Relaxed point defects in Nb9C8Ga4 (R-3m)

Each is one defect in a periodic cell, named by the atoms that it adds and removes. Nearby atoms may have rearranged, and its site needn't be the most stable one. Unless it was free, the lattice is the bulk crystal's, which may come from another functional.

One interstitial He atom (C56Ga28HeNb63), relaxed in r2SCAN with the lattice free:
148
Lattice="-7.9031 -2.7377 0 6.3225 -5.4755 0 -18.9675 3.6503 31.6616" pbc="T T T"
C -1.581 -6.388 1.286
C 1.581 -6.388 1.286
C -6.322 -3.65 1.286
C -3.161 -3.65 1.286
C 0 -3.65 1.286
C 3.161 -3.65 1.286
C -1.581 -0.913 1.286
Nb -3.162 -7.301 2.602
Nb -4.742 -4.563 2.605
Nb -1.581 -4.563 2.603
Nb 1.58 -4.562 2.603
Nb -6.322 -1.825 2.603
Nb -3.161 -1.826 2.602
Nb 0 -1.824 2.602
C -6.323 -5.476 3.892
C -3.161 -5.476 3.892
C 0 -5.475 3.892
C -7.903 -2.738 3.893
C -4.742 -2.737 3.892
C -1.581 -2.737 3.893
C -3.161 0 3.893
Nb -4.742 -6.388 5.148
Nb -1.581 -6.388 5.146
Nb -6.322 -3.65 5.148
Nb -3.162 -3.651 5.148
Nb 0 -3.65 5.146
Nb -4.741 -0.913 5.146
Nb -1.581 -0.913 5.15
C -7.904 -4.564 6.491
C -4.742 -4.563 6.491
C -1.581 -4.562 6.489
C 1.582 -4.563 6.489
C -9.483 -1.825 6.491
C -6.323 -1.826 6.489
C -3.162 -1.824 6.491
Nb -6.325 -5.472 7.803
Nb -3.163 -5.479 7.803
Nb -11.063 -2.737 7.808
Nb -7.903 -2.739 7.808
Nb -4.738 -2.738 7.803
Nb -1.582 -2.737 7.808
Nb -6.323 0 7.796
C -7.911 -6.381 9.105
C -9.484 -3.65 9.119
C -6.324 -3.653 9.112
C -3.163 -3.648 9.112
C -11.061 -0.913 9.112
C -7.905 -0.923 9.105
C -4.732 -0.909 9.105
Nb -7.908 -4.559 10.289
Nb -4.742 -4.563 10.283
Nb -1.583 -4.577 10.263
Nb -12.656 -1.816 10.263
Nb -9.484 -1.831 10.289
Nb -6.309 -1.82 10.263
Nb -3.156 -1.823 10.289
Ga -9.46 -5.625 12.441
Ga -6.353 -5.446 12.422
Ga -11.206 -2.684 12.441
Ga -4.701 -2.726 12.422
Ga -7.786 -2.642 12.441
Ga -9.494 -0.042 12.422
Ga -6.323 0 12.399
He -9.484 -3.65 14.176
Ga -9.551 -5.981 14.923
Ga -4.495 -2.784 14.871
Ga -14.226 -2.738 14.869
Ga -7.432 -2.543 14.923
Ga -11.469 -2.427 14.923
Ga -9.647 -0.191 14.871
Ga -12.729 0.237 14.871
Ga -8.114 -4.485 16.71
Ga -10.891 -4.42 16.71
Ga -9.446 -2.047 16.71
Ga -15.929 -2.267 16.848
Ga -5.878 -1.71 16.848
Ga -12.967 -1.498 16.848
Ga -11.064 0.913 16.785
Ga -11.074 -4.606 19.191
Ga -9.516 -1.796 19.191
Ga -14.184 0.926 19.191
Ga -11.064 0.913 19.24
Ga -14.23 -4.56 19.252
Ga -15.802 -1.823 19.252
Ga -12.645 -1.83 19.252
Nb -17.392 -2.74 21.383
Nb -14.226 -2.738 21.387
Nb -11.067 -2.743 21.366
Nb -7.906 -2.733 21.366
Nb -18.963 -0.003 21.383
Nb -15.801 0 21.366
Nb -12.644 0.006 21.383
C -15.808 -3.652 22.544
C -12.642 -3.651 22.544
C -9.484 -3.65 22.537
C -17.381 -0.913 22.543
C -14.226 -0.91 22.544
C -11.068 -0.917 22.543
C -12.647 1.83 22.543
Nb -9.485 -1.826 23.846
Nb -17.385 0.912 23.846
Nb -14.226 0.914 23.846
Nb -14.226 -4.565 23.85
Nb -18.968 -1.825 23.851
Nb -15.808 -1.824 23.85
Nb -12.643 -1.824 23.85
C -17.387 -2.738 25.162
C -14.226 -2.738 25.164
C -11.064 -2.738 25.162
C -22.129 0 25.162
C -18.967 0 25.162
C -15.806 0 25.162
C -12.645 0 25.162
Nb -15.806 -3.651 26.505
Nb -18.967 -3.65 26.506
Nb -20.548 -0.913 26.506
Nb -17.387 -0.913 26.506
Nb -14.226 -0.912 26.505
Nb -18.967 1.825 26.505
Nb -15.806 1.825 26.504
C -17.387 -4.563 27.761
C -18.968 -1.825 27.761
C -15.806 -1.825 27.76
C -12.645 -1.825 27.76
C -20.548 0.913 27.76
C -17.386 0.913 27.761
C -14.226 0.913 27.761
Nb -20.548 -2.738 29.05
Nb -17.387 -2.737 29.05
Nb -18.968 0 29.05
Nb -14.226 -2.738 29.05
Nb -22.129 0 29.051
Nb -15.806 0 29.051
Nb -17.387 2.738 29.051
C -18.967 -3.65 30.367
C -23.709 -0.913 30.367
C -20.548 -0.913 30.367
C -17.387 -0.912 30.367
C -14.226 -0.913 30.367
C -22.129 1.825 30.367
C -18.967 1.825 30.367
Nb -22.129 -1.825 31.657
Nb -18.968 -1.825 31.657
Nb -15.806 -1.826 31.657
Nb -12.646 -1.825 31.657
Nb -23.71 0.912 31.657
Nb -20.547 0.913 31.657
Nb -17.386 0.912 31.657
